Relaxed structures from a DFT study of these cases:
- W on In's site with added H near the interface of amorphous Al2O3 on bixbyite In2O3(001)
- W on In's site near the interface of amorphous Al2O3 on bixbyite In2O3(001)

They can include metastable forms and reference structures, such as a clean host or a free molecule. Learned potentials proposed many of the starting structures, and made any amorphous part.

A periodic cell (Al44HIn47O138W, charge +2), relaxed in r2SCAN:
231
Lattice="10.1571 0 0 0 10.1571 0 0 0 26.5713" pbc="T T T"
O 6.493 4.038 0.129
O 1.969 4.536 0.285
O 3.885 9.483 0.344
In 2.688 7.778 0.944
In 7.881 2.701 1.112
In 0.084 4.975 1.075
In 7.606 7.764 1.139
In 0.221 9.84 1.059
In 5.301 0.575 1.241
In 2.711 2.79 1.232
In 5.353 5.437 1.254
O 9.32 1.241 2.096
O 1.205 6.438 2.143
O 6.315 9.099 2.147
O 4.213 4.033 2.233
O 4.013 6.794 2.334
O 1.725 9.167 2.412
O 3.674 1.335 2.545
O 8.754 4.13 2.486
O 6.805 6.336 2.53
O 9.081 8.656 2.477
O 6.519 1.737 2.629
O 1.386 3.625 2.691
In 7.834 0.114 3.318
In 2.668 5.239 3.298
In 0.489 7.755 3.641
In 9.99 2.658 3.667
In 5.535 7.743 3.661
In 4.928 2.666 3.751
In 2.683 0.136 3.975
In 7.804 5.207 4.051
O 1.359 1.675 4.826
O 6.458 3.652 4.841
O 9.13 6.786 4.821
O 4.025 8.704 4.76
O 8.759 1.241 4.88
O 3.669 4.124 4.909
O 1.748 6.332 4.883
O 6.816 9.168 4.875
O 6.343 6.415 5.248
O 1.272 9.082 5.215
O 4.122 1.31 5.28
O 9.215 4.005 5.266
In 0.17 0.464 6.202
In 2.7 2.675 6.193
In 7.795 2.662 6.217
In 5.243 4.864 6.221
In 0.181 5.553 6.2
In 2.697 7.747 6.194
In 7.782 7.745 6.202
In 5.251 9.932 6.192
O 6.366 1.309 7.191
O 1.277 4.009 7.195
O 4.134 6.404 7.194
O 9.216 9.085 7.201
O 3.684 9.155 7.544
O 1.736 1.242 7.574
O 6.816 4.08 7.59
O 8.758 6.327 7.599
O 9.122 1.698 7.661
O 4.044 3.618 7.668
O 1.368 6.777 7.651
O 6.459 8.689 7.661
In 7.791 0.115 8.389
In 2.71 5.199 8.382
In 5.58 2.639 8.744
In 0.52 2.653 8.733
In 4.915 7.735 8.729
In 9.99 7.745 8.748
In 2.704 0.114 9.066
In 7.796 5.191 9.103
O 6.798 1.19 9.945
O 4.048 1.659 9.918
O 9.151 3.612 9.941
O 1.756 4.069 9.938
O 3.688 6.318 9.933
O 1.371 8.704 9.891
O 6.452 6.769 9.982
O 8.776 9.178 9.979
O 1.257 1.3 10.347
O 6.407 3.994 10.333
O 4.146 9.091 10.294
O 9.189 6.39 10.4
In 7.785 2.58 11.23
In 0.22 4.853 11.228
In 5.227 5.511 11.226
In 5.22 0.439 11.317
In 2.681 2.608 11.28
In 2.781 7.777 11.252
In 7.787 7.799 11.287
In 0.179 9.912 11.316
O 4.126 3.969 12.118
O 1.401 6.375 12.188
O 6.335 9.021 12.257
O 9.179 1.272 12.361
O 6.427 1.744 12.658
O 1.288 3.61 12.669
O 4.167 6.794 12.675
O 1.764 9.132 12.654
O 3.602 1.237 12.796
O 8.654 3.991 12.758
O 9.143 8.63 12.779
O 6.913 5.99 12.941
In 2.751 5.196 13.331
In 7.673 0.059 13.45
H 9.502 6.026 13.535
In 4.852 2.675 13.787
In 0.621 7.644 13.753
In 10.04 2.606 13.86
W 8.061 5.199 14.12
In 5.301 7.669 14.21
In 2.529 0.098 14.297
O 3.607 4.003 14.74
O 6.897 8.913 14.897
O 1.042 1.421 15.085
O 6.848 3.834 15.076
O 2.058 6.432 15.075
O 4.118 9.148 15.066
O 8.64 1.177 15.177
O 9.418 4.242 15.243
O 5.777 1.396 15.251
O 8.083 6.578 15.274
O 1.007 8.929 15.404
O 5.035 6.096 15.625
Al 7.254 2.108 15.792
Al 10.118 0.194 16.11
Al 4.745 0.258 16.144
Al 7.833 8.175 16.12
Al 3.267 5.018 16.207
O 3.291 1.217 16.264
O 1.65 3.969 16.396
Al 5.979 4.856 16.386
Al 1.667 7.324 16.646
Al 1.905 2.185 16.746
Al 0.121 4.814 16.729
O 9.075 9.09 16.937
O 4.637 3.97 17.09
O 0.067 6.561 17.058
O 7.425 4.941 17.442
O 6.902 7.605 17.427
O 0.6 1.128 17.517
O 7.303 2.141 17.539
O 2.812 6.153 17.568
O 5.586 9.955 17.585
O 1.436 8.53 17.992
O 9.757 3.981 18.277
Al 9.861 8.18 18.395
O 2.406 2.803 18.474
Al 7.993 3.511 18.464
Al 7.535 6.361 18.49
Al 4.131 3.207 18.581
Al 6.499 0.871 18.733
Al 5.782 8.343 18.666
O 4.079 8.018 18.974
Al 0.738 0.768 19.274
O 4.99 1.837 19.38
Al 1.072 3.633 19.362
Al 3.265 6.225 19.379
O 8.906 6.983 19.441
Al 2.55 8.753 19.363
O 6.193 6.679 19.513
O 4.262 4.607 19.629
O 6.787 9.463 19.626
O 9.72 9.588 19.594
O 6.921 3.98 19.745
O 2.428 0.307 19.756
O 7.705 1.514 20.007
O 0.264 2.25 20.161
O 1.861 4.942 20.212
O 2.028 7.359 20.278
Al 5.918 5.37 20.657
Al 8.221 9.877 20.676
Al 3.929 1.042 20.79
Al 6.481 2.616 20.932
O 4.234 6.285 21.223
Al 8.566 6.813 21.287
Al 3.682 4.283 21.422
O 3.091 2.517 21.494
Al 9.269 2.31 21.592
O 5.541 1.258 21.733
Al 1.652 6.207 21.653
O 5.432 3.98 21.794
O 7.306 5.711 21.77
O 7.901 8.405 21.799
O 3.731 9.525 21.761
O 9.168 0.575 22.011
O 10.047 6.137 22.012
O 7.757 2.983 22.108
Al 3.988 7.75 22.212
O 0.155 3.42 22.516
O 2.473 4.711 22.67
Al 1.834 2.888 22.826
O 1.492 1.002 22.935
O 2.389 7.397 22.859
Al 6.948 4.255 23.116
Al 2.93 0.02 23.204
Al 0.006 0.103 23.4
Al 9.963 4.98 23.423
Al 6.949 8.316 23.353
Al 5.738 1.208 23.483
O 5.225 7.762 23.49
O 0.11 8.6 23.954
O 6.911 10.045 23.979
O 4.112 0.945 24.115
O 6.17 2.755 24.165
O 8.44 4.686 24.188
O 6.128 5.415 24.181
O 7.957 7.393 24.44
Al 1.757 7.734 24.547
O 1.671 3.182 24.605
O 0.863 5.903 24.573
O 2.498 9.378 24.66
O 9.499 1.082 24.779
Al 4.839 6.382 24.902
Al 2.336 4.901 25.175
O 4.117 4.609 25.319
Al 7.496 5.815 25.275
Al 7.937 0.371 25.377
O 3.14 6.833 25.447
Al 9.456 7.792 25.397
Al 0.482 2.272 25.575
Al 5.277 3.289 25.582
Al 3.242 0.491 25.751
O 6.031 6.756 26.301
O 0.887 8.093 26.328
O 8.62 9.167 26.314
O 4.234 2.021 26.435
O 1.605 1.189 26.53
O 6.95 1.187 26.519
O 8.801 6.357 26.549
O 9.602 3.239 26.565

A periodic cell (Al44HIn47O138W, charge +4), relaxed in r2SCAN:
231
Lattice="10.1571 0 0 0 10.1571 0 0 0 26.5713" pbc="T T T"
O 6.527 4.081 0.096
O 1.99 4.553 0.312
O 3.898 9.503 0.331
In 2.7 7.806 0.953
In 7.893 2.726 1.105
In 0.094 4.994 1.086
In 7.615 7.785 1.144
In 0.229 9.863 1.062
In 5.311 0.594 1.234
In 2.722 2.8 1.239
In 5.363 5.453 1.255
O 9.323 1.266 2.091
O 1.212 6.464 2.141
O 6.321 9.122 2.141
O 4.227 4.048 2.23
O 4.019 6.811 2.335
O 1.731 9.189 2.41
O 3.684 1.35 2.542
O 8.756 4.152 2.483
O 6.807 6.359 2.527
O 9.085 8.684 2.473
O 6.525 1.765 2.619
O 1.394 3.643 2.696
In 7.834 0.14 3.308
In 2.671 5.261 3.288
In 0.487 7.778 3.633
In 5.53 7.769 3.648
In 4.933 2.684 3.745
In 9.988 2.683 3.658
In 2.678 0.162 3.967
In 7.798 5.231 4.042
O 1.351 1.699 4.825
O 6.449 3.682 4.84
O 9.121 6.814 4.814
O 4.021 8.729 4.758
O 8.752 1.267 4.878
O 3.662 4.149 4.907
O 1.744 6.351 4.88
O 6.809 9.199 4.867
O 6.33 6.443 5.244
O 1.264 9.107 5.211
O 4.11 1.34 5.28
O 9.207 4.03 5.262
In 0.159 0.491 6.184
In 2.685 2.703 6.176
In 7.786 2.69 6.197
In 5.229 4.896 6.204
In 0.168 5.582 6.177
In 2.687 7.773 6.173
In 7.765 7.774 6.182
In 5.24 9.958 6.169
O 6.349 1.336 7.178
O 1.251 4.037 7.202
O 4.12 6.429 7.203
O 9.198 9.122 7.187
O 3.667 9.186 7.543
O 1.711 1.278 7.577
O 6.799 4.1 7.589
O 8.74 6.357 7.59
O 1.355 6.811 7.638
O 9.098 1.738 7.67
O 4.019 3.65 7.667
O 6.443 8.718 7.658
In 2.678 5.226 8.347
In 7.768 0.15 8.36
In 0.494 2.688 8.719
In 5.556 2.658 8.703
In 4.885 7.776 8.705
In 9.974 7.783 8.704
In 2.682 0.144 9.044
In 7.779 5.218 9.075
O 6.781 1.227 9.938
O 4.015 1.698 9.915
O 3.597 6.357 9.934
O 1.335 8.739 9.894
O 9.132 3.65 9.992
O 1.744 4.107 9.957
O 6.401 6.778 9.959
O 8.742 9.216 9.958
O 1.231 1.344 10.348
O 6.37 4.019 10.325
O 4.107 9.112 10.313
O 9.201 6.421 10.37
In 5.134 5.497 11.125
In 7.744 2.635 11.229
In 0.222 4.899 11.207
In 2.713 7.804 11.243
In 7.776 7.798 11.22
In 5.198 0.488 11.26
In 2.644 2.632 11.282
In 0.139 9.973 11.267
O 4.079 3.981 12.148
O 6.305 9.055 12.226
O 1.295 6.406 12.329
O 9.165 1.366 12.373
O 6.406 1.75 12.635
O 4.163 6.779 12.64
O 1.245 3.655 12.722
O 9.112 8.72 12.7
O 1.721 9.157 12.657
O 3.576 1.267 12.818
O 8.453 4.123 12.891
O 7.15 6.275 12.856
In 7.686 0.1 13.394
In 2.75 5.224 13.369
In 0.491 7.739 13.733
In 4.857 2.672 13.787
In 10.014 2.621 13.899
In 5.451 7.84 13.858
W 7.812 5.257 14.232
In 2.562 0.057 14.272
O 3.871 4.22 14.797
O 6.958 8.903 14.85
O 8.763 6.79 14.931
O 6.849 3.6 15.045
O 4.144 9.017 15.001
O 1.018 1.307 15.084
O 8.658 1.065 15.202
O 5.748 1.264 15.184
O 9.333 4.264 15.196
O 6.243 5.922 15.156
O 2.201 6.274 15.198
O 1.047 8.785 15.467
Al 7.232 1.939 15.755
Al 7.856 8.086 16.036
Al 4.761 0.12 16.102
Al 10.119 0.099 16.116
H 9.695 6.521 16.1
O 3.301 1.089 16.246
O 1.582 3.743 16.279
Al 3.039 4.856 16.261
Al 6.068 4.607 16.379
Al 0.042 4.503 16.718
Al 1.718 7.258 16.659
Al 1.905 2.005 16.773
O 0.094 6.3 16.9
O 9.081 8.974 16.946
O 4.602 4.05 17.128
O 6.944 7.456 17.346
O 7.52 4.803 17.406
O 7.191 2.091 17.477
O 5.622 9.854 17.54
O 0.603 1.001 17.552
O 2.748 6.027 17.622
O 1.355 8.369 18.051
O 9.756 3.803 18.294
O 2.392 2.784 18.438
Al 7.544 6.221 18.486
Al 9.78 8.292 18.517
Al 4.118 3.196 18.608
Al 7.981 3.281 18.585
Al 5.824 8.286 18.631
Al 6.45 0.846 18.69
O 4.085 7.968 18.87
Al 0.764 0.76 19.342
O 4.947 1.781 19.323
Al 2.577 8.703 19.349
Al 1.085 3.6 19.408
Al 3.239 6.164 19.426
O 8.92 6.959 19.402
O 6.219 6.679 19.488
O 6.818 9.48 19.602
O 2.444 0.261 19.725
O 6.893 4.053 19.715
O 4.223 4.564 19.678
O 9.699 9.636 19.669
O 7.705 1.66 19.841
O 0.309 2.228 20.233
O 1.799 4.971 20.18
O 2.102 7.358 20.337
Al 5.933 5.423 20.697
Al 8.194 9.879 20.732
Al 3.976 1.016 20.796
Al 6.524 2.673 20.935
O 4.295 6.297 21.222
Al 8.593 6.816 21.306
O 3.136 2.491 21.5
Al 3.751 4.239 21.47
O 5.625 1.265 21.69
Al 9.347 2.336 21.689
Al 1.672 6.197 21.693
O 5.483 3.987 21.808
O 7.331 5.729 21.774
O 7.904 8.405 21.797
O 3.763 9.538 21.754
O 9.125 0.603 22.031
O 10.065 6.147 22.03
O 7.816 3.029 22.073
Al 4.005 7.753 22.224
O 0.207 3.454 22.568
O 2.511 4.704 22.635
O 1.482 1.006 22.9
Al 1.879 2.892 22.86
O 2.417 7.394 22.881
Al 6.981 4.263 23.143
Al 2.931 0.033 23.191
Al 0.008 0.104 23.416
Al 6.959 8.316 23.379
Al 5.758 1.213 23.47
Al 9.976 5.006 23.464
O 5.238 7.777 23.497
O 0.117 8.601 23.946
O 6.928 10.054 23.973
O 4.119 0.975 24.074
O 6.197 2.765 24.142
O 8.453 4.688 24.206
O 6.144 5.433 24.174
O 7.976 7.387 24.443
O 1.726 3.181 24.627
O 0.903 5.901 24.577
Al 1.776 7.749 24.57
O 2.505 9.404 24.651
O 9.513 1.106 24.773
Al 4.855 6.394 24.912
Al 2.365 4.919 25.218
O 4.141 4.622 25.311
Al 7.498 5.811 25.309
Al 7.948 0.395 25.381
Al 9.461 7.81 25.408
O 3.159 6.847 25.465
Al 0.504 2.29 25.587
Al 5.302 3.299 25.574
Al 3.253 0.515 25.747
O 6.045 6.772 26.302
O 0.901 8.109 26.318
O 8.629 9.19 26.311
O 4.247 2.037 26.418
O 1.617 1.2 26.535
O 6.951 1.225 26.502
O 9.62 3.265 26.56
O 8.816 6.376 26.558

A periodic cell (Al44HIn47O138W, charge +4), relaxed in r2SCAN:
231
Lattice="10.1571 0 0 0 10.1571 0 0 0 26.5713" pbc="T T T"
O 6.53 4.061 0.094
O 1.99 4.537 0.3
O 3.896 9.485 0.334
In 2.697 7.789 0.945
In 7.892 2.709 1.104
In 0.096 4.976 1.081
In 7.613 7.768 1.136
In 0.227 9.846 1.058
In 5.309 0.582 1.234
In 2.722 2.788 1.231
In 5.362 5.437 1.25
O 9.324 1.251 2.093
O 1.208 6.45 2.14
O 6.321 9.11 2.137
O 4.223 4.039 2.227
O 4.016 6.8 2.33
O 1.728 9.178 2.408
O 3.68 1.342 2.539
O 8.752 4.141 2.482
O 6.801 6.35 2.525
O 9.08 8.671 2.469
O 6.521 1.755 2.619
O 1.391 3.632 2.688
In 7.833 0.132 3.305
In 2.665 5.255 3.284
In 0.484 7.771 3.629
In 5.52 7.766 3.642
In 4.928 2.679 3.743
In 9.981 2.68 3.655
In 2.668 0.161 3.964
In 7.795 5.23 4.038
O 1.343 1.702 4.825
O 6.44 3.686 4.841
O 9.114 6.816 4.814
O 4.013 8.73 4.756
O 8.741 1.271 4.88
O 3.655 4.151 4.904
O 1.738 6.351 4.88
O 6.798 9.203 4.864
O 6.322 6.447 5.24
O 1.254 9.111 5.211
O 4.098 1.344 5.279
O 9.201 4.033 5.263
In 0.151 0.498 6.183
In 2.674 2.712 6.175
In 7.776 2.7 6.198
In 5.218 4.905 6.2
In 0.16 5.587 6.178
In 2.677 7.781 6.172
In 7.754 7.782 6.177
In 5.231 9.965 6.166
O 6.332 1.353 7.182
O 1.243 4.048 7.207
O 4.111 6.441 7.203
O 9.181 9.136 7.181
O 3.654 9.203 7.544
O 1.697 1.294 7.579
O 6.786 4.114 7.596
O 8.728 6.37 7.589
O 1.345 6.82 7.641
O 9.085 1.754 7.674
O 4.007 3.662 7.664
O 6.432 8.732 7.656
In 7.75 0.172 8.355
In 2.676 5.241 8.351
In 0.48 2.703 8.724
In 5.542 2.68 8.709
In 4.869 7.796 8.705
In 9.962 7.802 8.692
In 2.676 0.174 9.046
In 7.751 5.245 9.079
O 6.76 1.25 9.948
O 3.996 1.741 9.937
O 3.599 6.379 9.942
O 1.323 8.772 9.866
O 8.731 9.251 9.944
O 9.112 3.674 10.006
O 1.735 4.122 9.955
O 6.376 6.81 9.963
O 6.344 4.051 10.346
O 4.099 9.148 10.317
O 1.22 1.375 10.361
O 9.155 6.449 10.364
In 7.715 2.662 11.235
In 0.215 4.941 11.181
In 5.12 5.54 11.17
In 2.693 7.838 11.23
In 7.749 7.851 11.19
In 5.173 0.532 11.276
In 2.623 2.673 11.304
In 0.136 9.982 11.258
O 4.05 4.033 12.207
O 1.298 6.446 12.221
O 6.283 9.092 12.236
O 9.132 1.372 12.348
O 1.707 9.201 12.641
O 6.381 1.792 12.664
O 1.205 3.707 12.742
O 4.118 6.837 12.691
O 9.093 8.717 12.68
O 3.537 1.313 12.847
O 6.946 6.222 12.787
O 8.498 4.17 12.964
In 7.683 0.104 13.399
In 2.687 5.296 13.398
In 0.5 7.755 13.738
In 4.805 2.71 13.82
In 9.975 2.609 13.861
In 5.394 7.943 13.878
W 7.715 5.368 14.175
In 2.491 0.11 14.303
O 3.773 4.287 14.845
O 8.687 6.806 14.794
H 0.117 4.987 14.868
O 6.968 8.905 14.87
O 1.683 6.401 14.998
O 4.1 9.085 15.034
O 1.003 1.461 15.128
O 6.978 3.636 15.101
O 8.654 1.11 15.169
O 5.713 1.326 15.218
O 9.533 4.457 15.245
O 6.201 5.904 15.21
O 1.003 8.976 15.404
Al 7.228 1.948 15.765
Al 7.929 8.078 16.035
Al 4.716 0.182 16.144
Al 10.1 0.155 16.14
O 3.273 1.18 16.261
O 1.53 3.872 16.441
Al 3.128 4.692 16.431
Al 6.187 4.597 16.453
Al 1.611 7.259 16.62
Al 1.85 2.074 16.797
O 9.089 9.024 16.947
Al 0.012 4.76 16.982
O 4.704 3.969 17.143
O 0.04 6.505 17.207
O 6.997 7.444 17.338
O 7.656 4.799 17.438
O 7.227 2.083 17.487
O 2.842 6.096 17.47
O 5.617 9.859 17.547
O 0.578 1.055 17.577
O 1.458 8.466 17.965
O 9.782 3.817 18.436
Al 9.882 8.099 18.421
O 2.461 2.792 18.451
Al 7.611 6.234 18.498
Al 4.192 3.148 18.646
Al 5.863 8.263 18.614
Al 6.503 0.815 18.696
Al 8.03 3.223 18.654
O 4.13 7.941 18.893
Al 0.766 0.668 19.333
Al 2.612 8.701 19.307
O 5.001 1.744 19.354
Al 3.306 6.195 19.396
Al 1.142 3.529 19.474
O 6.232 6.63 19.453
O 8.92 6.929 19.483
O 4.262 4.577 19.638
O 6.865 9.446 19.589
O 9.755 9.497 19.628
O 2.479 0.248 19.719
O 6.857 3.99 19.699
O 7.757 1.648 19.837
O 0.352 2.137 20.246
O 1.873 4.932 20.187
O 2.082 7.332 20.255
Al 5.939 5.372 20.666
Al 8.275 9.749 20.704
Al 3.973 0.986 20.801
Al 6.507 2.627 20.936
O 4.29 6.285 21.202
Al 8.6 6.76 21.32
Al 3.727 4.246 21.442
O 3.126 2.484 21.467
O 5.613 1.231 21.702
Al 9.335 2.274 21.661
Al 1.681 6.186 21.657
O 5.461 3.957 21.794
O 7.33 5.668 21.761
O 7.909 8.345 21.811
O 3.769 9.509 21.758
O 9.146 0.533 22.005
O 10.084 6.105 22.025
O 7.809 2.977 22.07
Al 4.018 7.732 22.224
O 0.203 3.412 22.527
O 2.509 4.688 22.644
Al 1.877 2.866 22.845
O 2.413 7.383 22.846
O 1.494 0.98 22.905
Al 6.987 4.233 23.129
Al 2.937 0 23.195
Al 0.018 0.073 23.409
Al 6.965 8.287 23.386
Al 5.761 1.184 23.475
Al 9.999 4.963 23.452
O 5.245 7.743 23.497
O 0.123 8.571 23.944
O 6.929 10.024 23.977
O 4.118 0.951 24.078
O 6.202 2.737 24.142
O 8.467 4.658 24.191
O 6.154 5.398 24.174
O 7.981 7.356 24.446
O 1.702 3.172 24.611
O 0.9 5.888 24.574
Al 1.776 7.718 24.551
O 2.512 9.37 24.651
O 9.513 1.082 24.759
Al 4.863 6.362 24.906
Al 2.367 4.904 25.203
O 4.142 4.595 25.308
Al 7.51 5.775 25.303
Al 7.951 0.371 25.378
O 3.162 6.818 25.441
Al 9.47 7.778 25.406
Al 0.498 2.268 25.577
Al 5.307 3.278 25.569
Al 3.252 0.492 25.745
O 6.046 6.749 26.297
O 0.905 8.087 26.318
O 8.635 9.165 26.305
O 4.249 2.018 26.416
O 1.616 1.182 26.523
O 6.958 1.2 26.504
O 9.62 3.241 26.56
O 8.818 6.348 26.559

A periodic cell (Al44HIn47O138W), relaxed in r2SCAN:
231
Lattice="10.1571 0 0 0 10.1571 0 0 0 26.5713" pbc="T T T"
O 6.492 4.049 0.094
O 1.954 4.51 0.261
O 3.881 9.473 0.329
In 2.675 7.772 0.951
In 7.871 2.699 1.109
In 0.083 4.96 1.091
In 7.609 7.758 1.146
In 0.212 9.834 1.063
In 5.29 0.57 1.244
In 2.706 2.787 1.239
In 5.356 5.437 1.264
O 9.312 1.245 2.078
O 1.205 6.442 2.128
O 6.313 9.098 2.128
O 4.21 4.028 2.218
O 4.012 6.792 2.323
O 1.725 9.171 2.395
O 3.667 1.335 2.534
O 8.738 4.131 2.471
O 6.805 6.337 2.519
O 9.082 8.66 2.46
O 6.51 1.743 2.61
O 1.369 3.64 2.671
In 7.83 0.121 3.324
In 2.667 5.244 3.313
In 0.488 7.76 3.649
In 9.983 2.665 3.676
In 5.529 7.753 3.669
In 4.926 2.672 3.762
In 2.675 0.147 3.985
In 7.801 5.216 4.059
O 4.013 8.717 4.747
O 1.36 1.696 4.819
O 6.456 3.666 4.832
O 9.12 6.797 4.799
O 8.756 1.257 4.87
O 3.667 4.133 4.9
O 1.74 6.348 4.873
O 6.805 9.179 4.853
O 6.333 6.426 5.233
O 1.264 9.101 5.201
O 4.113 1.325 5.27
O 9.22 4.018 5.251
In 0.172 0.487 6.218
In 2.693 2.693 6.215
In 7.793 2.683 6.228
In 5.238 4.883 6.237
In 0.176 5.567 6.213
In 2.693 7.766 6.205
In 7.776 7.761 6.205
In 5.245 9.952 6.201
O 6.358 1.337 7.184
O 1.271 4.03 7.218
O 4.124 6.423 7.197
O 9.209 9.107 7.178
O 3.675 9.186 7.541
O 1.729 1.269 7.579
O 6.817 4.1 7.582
O 8.757 6.341 7.569
O 1.371 6.799 7.641
O 6.447 8.718 7.636
O 9.124 1.731 7.664
O 4.037 3.64 7.668
In 7.783 0.141 8.392
In 2.701 5.22 8.417
In 4.905 7.761 8.733
In 9.997 7.774 8.737
In 0.513 2.686 8.773
In 5.573 2.662 8.758
In 2.707 0.152 9.083
In 7.81 5.207 9.099
O 6.448 6.78 9.908
O 1.374 8.74 9.89
O 8.77 9.203 9.95
O 6.797 1.219 9.951
O 4.034 1.71 9.958
O 9.154 3.652 9.993
O 1.753 4.108 10
O 3.67 6.345 9.963
O 6.388 4.007 10.333
O 9.239 6.418 10.348
O 4.14 9.117 10.309
O 1.268 1.345 10.363
In 5.239 5.535 11.221
In 7.795 7.782 11.238
In 5.216 0.474 11.313
In 7.78 2.623 11.267
In 0.218 4.904 11.301
In 2.748 7.811 11.281
In 0.174 9.955 11.301
In 2.669 2.647 11.352
O 4.135 4.001 12.226
O 1.385 6.431 12.306
O 6.321 9.024 12.26
O 9.215 1.327 12.375
O 6.429 1.709 12.659
O 7.106 6.137 12.662
O 4.195 6.832 12.683
O 9.121 8.705 12.692
O 1.714 9.146 12.688
O 1.323 3.681 12.797
O 3.606 1.3 12.89
O 8.497 3.937 12.887
H 9.354 5.921 13.195
In 7.733 0.092 13.406
In 2.806 5.28 13.403
In 4.942 2.724 13.816
In 0.437 7.66 13.792
In 9.996 2.664 13.917
In 5.484 7.86 13.951
W 8.001 5.373 14.105
In 2.537 0.063 14.292
O 4.117 4.502 14.888
O 6.958 9.019 14.918
O 6.854 3.623 15.029
O 8.774 6.94 14.973
O 1.038 1.393 15.118
O 6.389 6.108 15.096
O 4.133 9.053 15.076
O 8.674 1.136 15.221
O 9.383 4.378 15.222
O 2.099 6.296 15.228
O 5.737 1.335 15.275
O 1.058 8.871 15.461
Al 7.245 2.006 15.787
Al 7.904 8.113 16.025
Al 4.736 0.185 16.143
Al 10.11 0.154 16.125
Al 5.935 4.715 16.126
O 3.3 1.178 16.31
O 1.616 3.874 16.333
Al 3.073 4.948 16.308
Al 0.095 4.83 16.697
Al 1.671 7.354 16.657
Al 1.876 2.092 16.755
O 9.084 9.05 16.962
O 4.629 4.08 17.156
O 0.12 6.538 17.183
O 7.38 4.883 17.346
O 6.918 7.579 17.346
O 0.586 1.079 17.552
O 7.296 2.065 17.55
O 2.848 6.151 17.624
O 5.556 9.911 17.606
O 1.443 8.528 18.033
O 9.741 3.945 18.231
Al 7.955 3.507 18.375
Al 7.5 6.304 18.392
Al 9.854 8.12 18.389
O 2.401 2.814 18.451
Al 4.136 3.198 18.584
Al 5.796 8.307 18.618
Al 6.5 0.82 18.731
O 4.093 8.015 19
Al 0.716 0.713 19.294
Al 1.043 3.613 19.344
O 4.985 1.815 19.383
Al 3.297 6.221 19.416
O 6.156 6.606 19.424
O 8.844 6.936 19.416
Al 2.561 8.741 19.384
O 6.8 9.401 19.606
O 9.719 9.525 19.627
O 6.916 3.924 19.71
O 4.237 4.566 19.674
O 2.421 0.298 19.774
O 7.688 1.44 20.042
O 0.251 2.22 20.151
O 1.809 4.928 20.201
O 2.053 7.345 20.307
Al 5.915 5.325 20.612
Al 8.211 9.834 20.677
Al 3.92 1.021 20.788
Al 6.478 2.574 20.916
O 4.253 6.27 21.221
Al 8.54 6.782 21.248
Al 3.691 4.246 21.442
O 3.087 2.492 21.505
Al 9.248 2.277 21.574
Al 1.63 6.177 21.646
O 5.526 1.23 21.734
O 7.287 5.679 21.732
O 5.438 3.947 21.786
O 7.882 8.37 21.797
O 3.717 9.503 21.762
O 9.161 0.545 22.014
O 10.021 6.12 21.998
O 7.745 2.959 22.098
Al 3.972 7.728 22.209
O 0.134 3.398 22.498
O 2.461 4.689 22.654
Al 1.811 2.866 22.812
O 1.48 0.981 22.925
O 2.378 7.365 22.862
Al 6.929 4.237 23.097
Al 2.919 0.003 23.201
Al 10.154 0.084 23.402
Al 9.938 4.96 23.409
Al 6.936 8.293 23.352
Al 5.728 1.188 23.482
O 5.209 7.753 23.486
O 0.095 8.578 23.945
O 6.904 10.027 23.973
O 4.102 0.926 24.11
O 6.155 2.74 24.153
O 8.416 4.667 24.171
O 6.113 5.405 24.156
O 7.942 7.367 24.434
Al 1.742 7.716 24.549
O 1.655 3.161 24.585
O 0.847 5.875 24.551
O 2.483 9.363 24.654
O 9.491 1.07 24.773
Al 4.822 6.359 24.894
Al 2.32 4.882 25.159
O 4.099 4.585 25.274
Al 7.471 5.787 25.279
Al 7.928 0.361 25.374
O 3.125 6.81 25.437
Al 9.438 7.773 25.393
Al 0.473 2.263 25.575
Al 5.265 3.278 25.573
Al 3.23 0.483 25.75
O 6.011 6.737 26.282
O 0.875 8.07 26.308
O 8.609 9.154 26.299
O 4.224 2.015 26.422
O 1.598 1.179 26.515
O 6.936 1.19 26.499
O 9.587 3.238 26.546
O 8.787 6.342 26.539
